Relaxed structures from a DFT study of (2,4-dimethylpentadienyl)(ethylcyclopentadienyl)ruthenium adsorbed on TiN(111), with a full layer of O in the places of the next N

They can include metastable forms and reference structures, such as a clean host or a free molecule. Learned potentials proposed many of the starting structures, and made any amorphous part.

A slab (C14H20N36O24RuTi48), relaxed in r2SCAN+rVV10 with the first 48 atoms held:
143
Lattice="10.3475 0 0 -5.1737 8.9612 0 0 0 33" pbc="T T F"
O 1.725 0 5
O 6.898 0 5
O -0.862 1.494 5
O 4.311 1.494 5
O 1.725 2.987 5
O 6.898 2.987 5
O -0.862 4.481 5
O 4.311 4.481 5
O -3.449 5.974 5
O 1.725 5.974 5
O -0.862 7.468 5
O 4.311 7.468 5
Ti 3.449 0 5.95
Ti 8.623 0 5.95
Ti 0.862 1.494 5.95
Ti 6.036 1.494 5.95
Ti -1.725 2.987 5.95
Ti 3.449 2.987 5.95
Ti 0.862 4.481 5.95
Ti 6.036 4.481 5.95
Ti -1.725 5.974 5.95
Ti 3.449 5.974 5.95
Ti -4.311 7.468 5.95
Ti 0.862 7.468 5.95
N 0 0 7.17
N 5.174 0 7.17
N 2.587 1.494 7.17
N 7.761 1.494 7.17
N 0 2.987 7.17
N 5.174 2.987 7.17
N -2.587 4.481 7.17
N 2.587 4.481 7.17
N 0 5.974 7.17
N 5.174 5.974 7.17
N -2.587 7.468 7.17
N 2.587 7.468 7.17
Ti 1.725 0 8.389
Ti 6.898 0 8.389
Ti -0.862 1.494 8.389
Ti 4.311 1.494 8.389
Ti 1.725 2.987 8.389
Ti 6.898 2.987 8.389
Ti -0.862 4.481 8.389
Ti 4.311 4.481 8.389
Ti -3.449 5.974 8.389
Ti 1.725 5.974 8.389
Ti -0.862 7.468 8.389
Ti 4.311 7.468 8.389
N 3.452 0.003 9.618
N 8.622 0.007 9.614
N 0.861 1.499 9.613
N 6.042 1.497 9.615
N -1.724 2.989 9.605
N 3.435 2.989 9.595
N 0.858 4.479 9.615
N 6.041 4.481 9.615
N -1.724 5.969 9.616
N 3.45 5.977 9.618
N -4.303 7.454 9.595
N 0.871 7.484 9.596
Ti 5.201 0.006 10.838
Ti 2.578 1.514 10.835
Ti 5.13 2.988 10.787
Ti 2.576 4.464 10.83
Ti 0.025 6.016 10.781
Ti 5.196 5.975 10.838
Ti -2.596 7.452 10.828
Ti 2.577 7.493 10.832
Ti -5.151 8.925 10.779
Ti 7.788 1.542 10.883
Ti -0.05 2.993 10.874
Ti -2.559 4.439 10.874
N -0.833 1.45 12.008
N 6.845 2.989 12.014
N -0.83 4.531 12.011
N 6.9 0.003 12.064
N 4.307 1.501 12.066
N 1.731 2.991 12.056
N 4.304 4.478 12.065
N -3.448 5.978 12.058
N 1.726 5.988 12.061
N -0.849 7.474 12.059
N 4.322 7.465 12.059
N -3.445 8.952 12.059
Ti 8.649 0.04 13.198
Ti 0.827 1.502 13.186
Ti 6.065 1.536 13.217
Ti 6.066 4.449 13.208
Ti 0.828 4.488 13.206
Ti -1.697 5.947 13.199
Ti 3.455 0.019 13.329
Ti 3.465 5.978 13.332
Ti 3.468 3.003 13.351
Ti -4.297 7.482 13.358
Ti 0.871 7.475 13.372
O 0.004 -0.001 14.239
O 2.584 1.494 14.244
O 2.589 4.483 14.24
O 0.005 5.979 14.248
O 5.176 5.982 14.24
O -2.586 7.47 14.239
O 2.588 7.467 14.248
O -0.001 8.955 14.246
O 5.176 2.989 14.261
O -2.573 4.46 14.339
O 7.786 1.511 14.387
O -0.008 2.987 14.363
Ti -1.705 2.99 14.994
H 0.819 1.339 16.047
H -1.822 5.066 16.35
H 3.683 8.96 16.309
H 6.893 3.994 16.4
H -0.033 4.943 16.526
H 2.897 2.33 16.59
H 6.313 2.312 16.705
H 1.963 3.781 16.877
C -1 4.658 16.929
C 0.262 1.222 16.963
C 6.98 3.108 17.024
C 9.388 0.501 17.105
C 2.624 3.058 17.357
Ru -1.325 2.615 17.721
H 3.534 3.583 17.652
C 0.666 1.711 18.242
C 7.101 3.28 18.437
C -1.111 4.675 18.351
C 9.014 0.545 18.478
C 1.965 2.386 18.557
H 0.955 5.141 18.669
H 8.136 0.089 18.91
H 5.894 1.569 18.894
H 2.64 1.618 18.957
C -2.242 4.114 19.017
C -0.338 1.294 19.175
C 0.002 5.237 19.187
H -0.174 6.306 19.34
C 6.208 2.502 19.363
H 1.812 3.097 19.375
H 5.301 3.082 19.562
H -2.185 4.094 20.102
H -0.332 1.508 20.235
H 0.072 4.76 20.166
H 6.688 2.282 20.318

A slab (C14H20N36O24RuTi48), relaxed in r2SCAN+rVV10 with the first 48 atoms held:
143
Lattice="10.3475 0 0 -5.1737 8.9612 0 0 0 33" pbc="T T F"
O 1.725 0 5
O 6.898 0 5
O -0.862 1.494 5
O 4.311 1.494 5
O 1.725 2.987 5
O 6.898 2.987 5
O -0.862 4.481 5
O 4.311 4.481 5
O -3.449 5.974 5
O 1.725 5.974 5
O -0.862 7.468 5
O 4.311 7.468 5
Ti 3.449 0 5.95
Ti 8.623 0 5.95
Ti 0.862 1.494 5.95
Ti 6.036 1.494 5.95
Ti -1.725 2.987 5.95
Ti 3.449 2.987 5.95
Ti 0.862 4.481 5.95
Ti 6.036 4.481 5.95
Ti -1.725 5.974 5.95
Ti 3.449 5.974 5.95
Ti -4.311 7.468 5.95
Ti 0.862 7.468 5.95
N 0 0 7.17
N 5.174 0 7.17
N 2.587 1.494 7.17
N 7.761 1.494 7.17
N 0 2.987 7.17
N 5.174 2.987 7.17
N -2.587 4.481 7.17
N 2.587 4.481 7.17
N 0 5.974 7.17
N 5.174 5.974 7.17
N -2.587 7.468 7.17
N 2.587 7.468 7.17
Ti 1.725 0 8.389
Ti 6.898 0 8.389
Ti -0.862 1.494 8.389
Ti 4.311 1.494 8.389
Ti 1.725 2.987 8.389
Ti 6.898 2.987 8.389
Ti -0.862 4.481 8.389
Ti 4.311 4.481 8.389
Ti -3.449 5.974 8.389
Ti 1.725 5.974 8.389
Ti -0.862 7.468 8.389
Ti 4.311 7.468 8.389
N 3.455 0.001 9.615
N 0.865 1.494 9.618
N 6.034 1.488 9.617
N -1.717 3.002 9.595
N 3.458 2.974 9.596
N 0.862 4.487 9.614
N 6.035 4.482 9.619
N -1.72 5.977 9.614
N 3.447 5.979 9.614
N 0.863 7.47 9.606
N 6.021 7.468 9.595
N 3.444 8.958 9.616
Ti 2.612 1.493 10.842
Ti 7.783 1.534 10.781
Ti -0.01 3.009 10.827
Ti 5.165 2.966 10.832
Ti 2.611 4.443 10.782
Ti -2.564 4.485 10.831
Ti 5.162 5.996 10.84
Ti -2.631 7.471 10.785
Ti 5.16 8.943 10.827
Ti 0.027 6.022 10.878
Ti 2.535 7.47 10.877
Ti 0.028 8.919 10.881
N 6.925 0.048 12.016
N 1.757 5.929 12.009
N -0.918 7.474 12.013
N -0.863 1.505 12.054
N 4.312 1.496 12.065
N 1.736 2.983 12.059
N 6.907 2.992 12.059
N -0.862 4.481 12.056
N 4.313 4.473 12.066
N 6.889 5.981 12.061
N 4.314 7.468 12.058
N -3.453 8.959 12.065
Ti 8.588 0.003 13.194
Ti 6.056 1.464 13.207
Ti 0.889 4.519 13.193
Ti -1.704 6.018 13.198
Ti 3.409 5.984 13.21
Ti -1.69 8.931 13.222
Ti 0.879 1.502 13.326
Ti 6.036 4.501 13.334
Ti -4.294 7.484 13.349
Ti -1.716 3.002 13.362
Ti 3.461 3.004 13.362
O 0.003 0.006 14.231
O 2.585 1.499 14.242
O 7.77 1.503 14.239
O -0.005 2.984 14.239
O 5.175 2.992 14.243
O 2.585 4.479 14.247
O 7.761 4.475 14.242
O 5.175 5.981 14.244
O 0.01 5.996 14.324
O -2.587 7.464 14.256
O 2.562 7.468 14.387
O 0.018 8.943 14.408
Ti 0.86 7.455 15.014
H 7.33 0.658 15.918
H 4.091 7.328 16.242
H 0.6 5.134 16.304
H -1.031 6.165 16.378
H 2.38 5.207 16.585
H 4.841 8.832 16.614
H -1.636 7.839 16.697
C 7.22 0.297 16.935
C 1.394 5.482 16.951
C -0.983 7.033 17.025
C 4.317 7.991 17.08
H 5.348 1.321 17.607
H 6.125 6.939 17.558
C 3.047 8.52 17.66
Ru 1.039 7.5 17.776
C 6.214 0.727 17.861
C 5.232 7.296 18.073
C 1.217 5.412 18.363
C -0.897 6.839 18.436
H 4.75 6.432 18.536
H 3.263 4.901 18.742
H 5.543 7.975 18.871
H -2.049 8.578 18.929
C 0.075 5.966 19.012
C 2.626 8.478 19.018
C 6.573 0.24 19.146
C 2.292 4.818 19.229
H 2.09 3.75 19.359
C -1.77 7.622 19.375
H -2.696 7.07 19.556
H 3.145 7.972 19.818
H 6.009 0.372 20.057
H 0.107 5.956 20.099
H 2.341 5.278 20.217
H -1.286 7.801 20.336

A slab (C14H20N36O24RuTi48), relaxed in r2SCAN+rVV10 with the first 48 atoms held:
143
Lattice="10.3475 0 0 -5.1737 8.9612 0 0 0 33" pbc="T T F"
O 1.725 0 5
O 6.898 0 5
O -0.862 1.494 5
O 4.311 1.494 5
O 1.725 2.987 5
O 6.898 2.987 5
O -0.862 4.481 5
O 4.311 4.481 5
O -3.449 5.974 5
O 1.725 5.974 5
O -0.862 7.468 5
O 4.311 7.468 5
Ti 3.449 0 5.95
Ti 8.623 0 5.95
Ti 0.862 1.494 5.95
Ti 6.036 1.494 5.95
Ti -1.725 2.987 5.95
Ti 3.449 2.987 5.95
Ti 0.862 4.481 5.95
Ti 6.036 4.481 5.95
Ti -1.725 5.974 5.95
Ti 3.449 5.974 5.95
Ti -4.311 7.468 5.95
Ti 0.862 7.468 5.95
N 0 0 7.17
N 5.174 0 7.17
N 2.587 1.494 7.17
N 7.761 1.494 7.17
N 0 2.987 7.17
N 5.174 2.987 7.17
N -2.587 4.481 7.17
N 2.587 4.481 7.17
N 0 5.974 7.17
N 5.174 5.974 7.17
N -2.587 7.468 7.17
N 2.587 7.468 7.17
Ti 1.725 0 8.389
Ti 6.898 0 8.389
Ti -0.862 1.494 8.389
Ti 4.311 1.494 8.389
Ti 1.725 2.987 8.389
Ti 6.898 2.987 8.389
Ti -0.862 4.481 8.389
Ti 4.311 4.481 8.389
Ti -3.449 5.974 8.389
Ti 1.725 5.974 8.389
Ti -0.862 7.468 8.389
Ti 4.311 7.468 8.389
N 3.451 0.001 9.609
N 8.624 0.001 9.61
N 0.863 1.495 9.608
N 6.037 1.495 9.61
N -1.724 2.989 9.61
N 3.451 2.988 9.61
N 0.863 4.482 9.609
N 6.037 4.482 9.61
N -1.724 5.976 9.609
N 3.45 5.976 9.61
N -4.311 7.468 9.61
N 0.863 7.47 9.611
Ti 0.001 0.003 10.822
Ti 5.174 0.004 10.823
Ti 2.588 1.494 10.82
Ti 7.762 1.494 10.821
Ti 0.003 2.989 10.821
Ti 5.177 2.989 10.823
Ti -2.586 4.484 10.823
Ti 2.588 4.483 10.819
Ti 0 5.976 10.82
Ti 5.174 5.975 10.824
Ti -2.585 7.47 10.821
Ti 2.59 7.47 10.822
N 1.726 0.001 12.057
N 6.9 0.002 12.061
N -0.862 1.494 12.058
N 4.315 1.495 12.058
N 1.726 2.989 12.055
N 6.899 2.99 12.061
N -0.861 4.484 12.057
N 4.314 4.485 12.06
N -3.448 5.974 12.061
N 1.727 5.977 12.059
N -0.86 7.469 12.059
N 4.311 7.469 12.06
Ti 3.455 0.012 13.295
Ti 8.631 0.011 13.302
Ti 0.871 1.504 13.292
Ti 6.044 1.506 13.305
Ti -1.719 2.999 13.289
Ti 3.455 2.997 13.281
Ti 0.869 4.492 13.294
Ti 6.043 4.491 13.311
Ti -1.719 5.987 13.3
Ti 3.455 5.983 13.307
Ti -4.305 7.476 13.29
Ti 0.868 7.479 13.301
O 0.002 0.003 14.237
O 5.175 0.001 14.237
O 2.586 1.491 14.239
O 7.763 1.494 14.237
O 0.007 2.989 14.23
O 5.176 2.987 14.234
O -2.585 4.483 14.237
O 2.584 4.481 14.234
O 0.002 5.971 14.231
O 5.172 5.974 14.238
O -2.587 7.471 14.237
O 2.587 7.468 14.238
H 3.411 2.746 16.277
H -3.848 8.789 16.268
H -0.997 2.352 16.378
H 1.146 3.392 16.489
H 4.011 0.309 16.633
H -1.357 6.76 16.579
H 0.307 7.28 16.848
H 3.932 4.282 16.971
H -1.735 3.789 17.082
C 3.647 3.253 17.212
C -1.268 2.827 17.32
C -0.694 7.266 17.283
C -3.787 8.705 17.342
C 1.175 3.329 17.574
C -1.19 8.69 17.558
H 4.514 2.768 17.663
H 8.332 2.211 17.822
H 4.414 8.539 17.952
C -2.578 8.688 18.106
C -0.072 3.041 18.208
C 2.478 3.251 18.156
H -0.662 6.675 18.202
C -4.891 8.565 18.234
H 4.657 0.224 18.266
Ru 1.345 1.475 18.72
C 2.673 2.997 19.542
C -2.953 8.555 19.482
C -0.157 2.784 19.604
C -4.372 8.474 19.563
H 3.687 2.728 19.825
H -1.095 2.355 19.944
H 0.32 3.419 20.335
H 2.141 3.54 20.309
H -2.268 8.519 20.316
H 5.397 8.367 20.467

A slab (C14H20N36O24RuTi48), relaxed in rev-vdW-DF2 with the first 48 atoms held:
143
Lattice="10.362 0 0 -5.181 8.9737 0 0 0 33.0462" pbc="T T F"
O 1.727 0 5.007
O 6.908 0 5.007
O -0.863 1.496 5.007
O 4.317 1.496 5.007
O 1.727 2.991 5.007
O 6.908 2.991 5.007
O -0.863 4.487 5.007
O 4.317 4.487 5.007
O -3.454 5.982 5.007
O 1.727 5.982 5.007
O -0.863 7.479 5.007
O 4.317 7.479 5.007
Ti 3.454 0 5.958
Ti 8.635 0 5.958
Ti 0.863 1.496 5.958
Ti 6.045 1.496 5.958
Ti -1.727 2.991 5.958
Ti 3.454 2.991 5.958
Ti 0.863 4.487 5.958
Ti 6.045 4.487 5.958
Ti -1.727 5.982 5.958
Ti 3.454 5.982 5.958
Ti -4.317 7.479 5.958
Ti 0.863 7.479 5.958
N 0 0 7.18
N 5.181 0 7.18
N 2.591 1.496 7.18
N 7.772 1.496 7.18
N 0 2.991 7.18
N 5.181 2.991 7.18
N -2.591 4.487 7.18
N 2.591 4.487 7.18
N 0 5.982 7.18
N 5.181 5.982 7.18
N -2.591 7.479 7.18
N 2.591 7.479 7.18
Ti 1.727 0 8.401
Ti 6.908 0 8.401
Ti -0.863 1.496 8.401
Ti 4.317 1.496 8.401
Ti 1.727 2.991 8.401
Ti 6.908 2.991 8.401
Ti -0.863 4.487 8.401
Ti 4.317 4.487 8.401
Ti -3.454 5.982 8.401
Ti 1.727 5.982 8.401
Ti -0.863 7.479 8.401
Ti 4.317 7.479 8.401
N 3.455 0.003 9.631
N 8.633 0.006 9.627
N 0.862 1.501 9.626
N 6.049 1.498 9.628
N -1.727 2.993 9.619
N 3.439 2.993 9.609
N 0.859 4.485 9.628
N 6.049 4.487 9.627
N -1.728 5.978 9.629
N 3.454 5.985 9.631
N -4.309 7.465 9.608
N 0.871 7.493 9.609
Ti 2.582 1.515 10.85
Ti 5.138 2.992 10.802
Ti 2.58 4.472 10.847
Ti 0.023 6.023 10.8
Ti -2.599 7.464 10.844
Ti 2.58 7.5 10.847
Ti -5.159 8.939 10.796
Ti 5.204 0.004 10.851
Ti 7.796 1.541 10.892
Ti -0.047 2.997 10.886
Ti -2.565 4.448 10.886
Ti 5.199 5.985 10.851
N -0.839 1.457 12.026
N 6.858 2.992 12.03
N -0.836 4.532 12.031
N 6.908 0.001 12.077
N 4.311 1.502 12.079
N 1.73 2.995 12.072
N 4.309 4.485 12.078
N -3.455 5.986 12.073
N 1.726 5.995 12.078
N -0.852 7.484 12.075
N 4.326 7.475 12.074
N -3.452 8.965 12.074
Ti 8.661 0.036 13.214
Ti 0.827 1.5 13.207
Ti 6.066 1.537 13.23
Ti 0.826 4.494 13.229
Ti 6.067 4.454 13.222
Ti -1.7 5.955 13.22
Ti 3.457 0.015 13.346
Ti 3.465 5.986 13.349
Ti 3.464 3.004 13.366
Ti -4.306 7.487 13.375
Ti 0.868 7.484 13.387
O 2.585 1.496 14.272
O 5.181 2.991 14.279
O 2.59 4.487 14.268
O 0.001 5.985 14.278
O 5.183 5.987 14.268
O -2.593 7.478 14.268
O 2.59 7.479 14.276
O -5.181 8.972 14.263
O -0.001 8.969 14.273
O 7.792 1.51 14.404
O -0.014 2.99 14.401
O 7.78 4.465 14.364
Ti -1.72 2.99 15.028
H 0.653 1.277 16.097
H 6.783 4.001 16.418
H -1.971 5.083 16.447
H 3.499 8.933 16.37
H 2.716 2.334 16.623
H 6.193 2.301 16.674
H -0.171 4.974 16.66
C 0.089 1.182 17.019
C 6.849 3.099 17.035
H 1.793 3.797 16.971
C -1.151 4.668 17.039
C 9.222 0.465 17.168
C 2.458 3.046 17.421
H 3.385 3.557 17.72
Ru -1.484 2.592 17.779
C 0.501 1.675 18.301
C 8.851 0.516 18.545
C 6.927 3.24 18.459
C -1.293 4.645 18.463
C 1.808 2.343 18.615
H 5.701 1.51 18.845
H 0.773 5.118 18.851
H 7.963 0.064 18.983
H 2.494 1.559 18.991
C 7.917 4.065 19.087
C -0.507 1.265 19.241
C 6.005 2.44 19.345
C -0.204 5.198 19.345
H 1.666 3.04 19.457
H 5.086 3.02 19.535
H -0.393 6.271 19.517
H 7.943 4.022 20.181
H -0.496 1.481 20.309
H 6.461 2.196 20.316
H -0.158 4.698 20.323

A slab (C14H20N36O24RuTi48), relaxed in vdW-DF2 with the first 48 atoms held:
143
Lattice="10.6041 0 0 -5.3021 9.1834 0 0 0 33.8184" pbc="T T F"
O 1.768 0 5.124
O 7.069 0 5.124
O -0.883 1.531 5.124
O 4.418 1.531 5.124
O 1.768 3.061 5.124
O 7.069 3.061 5.124
O -0.883 4.592 5.124
O 4.418 4.592 5.124
O -3.535 6.122 5.124
O 1.768 6.122 5.124
O -0.883 7.653 5.124
O 4.418 7.653 5.124
Ti 3.534 0 6.098
Ti 8.837 0 6.098
Ti 0.883 1.531 6.098
Ti 6.186 1.531 6.098
Ti -1.768 3.061 6.098
Ti 3.534 3.061 6.098
Ti 0.883 4.592 6.098
Ti 6.186 4.592 6.098
Ti -1.768 6.122 6.098
Ti 3.534 6.122 6.098
Ti -4.418 7.653 6.098
Ti 0.883 7.653 6.098
N 0 0 7.348
N 5.302 0 7.348
N 2.651 1.531 7.348
N 7.953 1.531 7.348
N 0 3.061 7.348
N 5.302 3.061 7.348
N -2.651 4.592 7.348
N 2.651 4.592 7.348
N 0 6.122 7.348
N 5.302 6.122 7.348
N -2.651 7.653 7.348
N 2.651 7.653 7.348
Ti 1.768 0 8.597
Ti 7.069 0 8.597
Ti -0.883 1.531 8.597
Ti 4.418 1.531 8.597
Ti 1.768 3.061 8.597
Ti 7.069 3.061 8.597
Ti -0.883 4.592 8.597
Ti 4.418 4.592 8.597
Ti -3.535 6.122 8.597
Ti 1.768 6.122 8.597
Ti -0.883 7.653 8.597
Ti 4.418 7.653 8.597
N -1.767 3.062 9.837
N 3.52 3.063 9.827
N -4.411 7.641 9.827
N 0.891 7.667 9.827
N 3.535 0.002 9.858
N 8.836 0.004 9.852
N 0.882 1.534 9.85
N 6.188 1.533 9.852
N 0.881 4.591 9.852
N 6.188 4.592 9.851
N -1.768 6.12 9.853
N 3.534 6.124 9.859
Ti 2.643 1.562 11.101
Ti 5.244 3.06 11.057
Ti -2.616 4.535 11.148
Ti 2.64 4.564 11.1
Ti 5.329 6.134 11.104
Ti 0.031 6.177 11.058
Ti -2.673 7.633 11.097
Ti 2.628 7.68 11.1
Ti 5.329 9.134 11.054
Ti 0.032 9.177 11.104
Ti 7.989 1.596 11.155
Ti -0.069 3.067 11.151
N -0.853 1.48 12.295
N 7.006 3.062 12.296
N -0.85 4.649 12.298
N 7.069 0 12.358
N 4.41 1.541 12.356
N 1.77 3.065 12.353
N 4.408 4.583 12.357
N -3.537 6.128 12.353
N 1.762 6.137 12.358
N -0.869 7.657 12.354
N 4.43 7.652 12.354
N -3.538 9.172 12.355
Ti 8.857 0.046 13.512
Ti 0.841 1.546 13.504
Ti 6.219 1.572 13.524
Ti 0.837 4.587 13.526
Ti 6.219 4.559 13.512
Ti -1.747 6.083 13.512
Ti 3.539 0.016 13.621
Ti 3.544 6.126 13.623
Ti 3.549 3.075 13.761
Ti 0.885 7.65 13.786
Ti -4.41 7.665 13.776
O 2.657 1.543 14.58
O 5.293 3.061 14.593
O 2.659 4.582 14.58
O 0.004 6.132 14.598
O 5.308 6.14 14.58
O -2.665 7.657 14.582
O 2.637 7.652 14.59
O -5.298 9.177 14.587
O 0.003 9.167 14.585
O 7.976 1.556 14.722
O -0.031 3.062 14.724
O 7.966 4.565 14.685
Ti -1.769 3.065 15.344
H 0.413 1.259 16.517
H 6.862 4.291 16.813
H 8.663 0.032 16.902
H 2.511 2.43 16.948
H -2.105 5.328 16.866
H 6.146 2.651 17.051
H -0.325 5.258 17.15
C -0.128 1.236 17.446
C 6.824 3.407 17.432
H 1.673 3.92 17.363
C -1.309 4.961 17.495
C 9.231 0.553 17.658
C 2.313 3.13 17.762
H 3.266 3.583 18.048
Ru 8.918 2.78 18.178
C 0.333 1.768 18.701
C 6.918 3.524 18.852
C -1.498 4.889 18.909
C 8.905 0.662 19.045
C 1.671 2.421 18.974
H 5.655 1.81 19.23
H 2.353 1.634 19.324
H 0.575 5.295 19.371
H 8.031 0.248 19.524
C 7.932 4.309 19.501
C -0.654 1.409 19.684
C 5.964 2.729 19.732
H 1.564 3.117 19.814
C -0.404 5.384 19.843
H 5.059 3.32 19.91
H -0.566 6.446 20.055
H 7.936 4.257 20.586
H -0.606 1.655 20.735
H 6.401 2.477 20.701
H -0.392 4.846 20.794
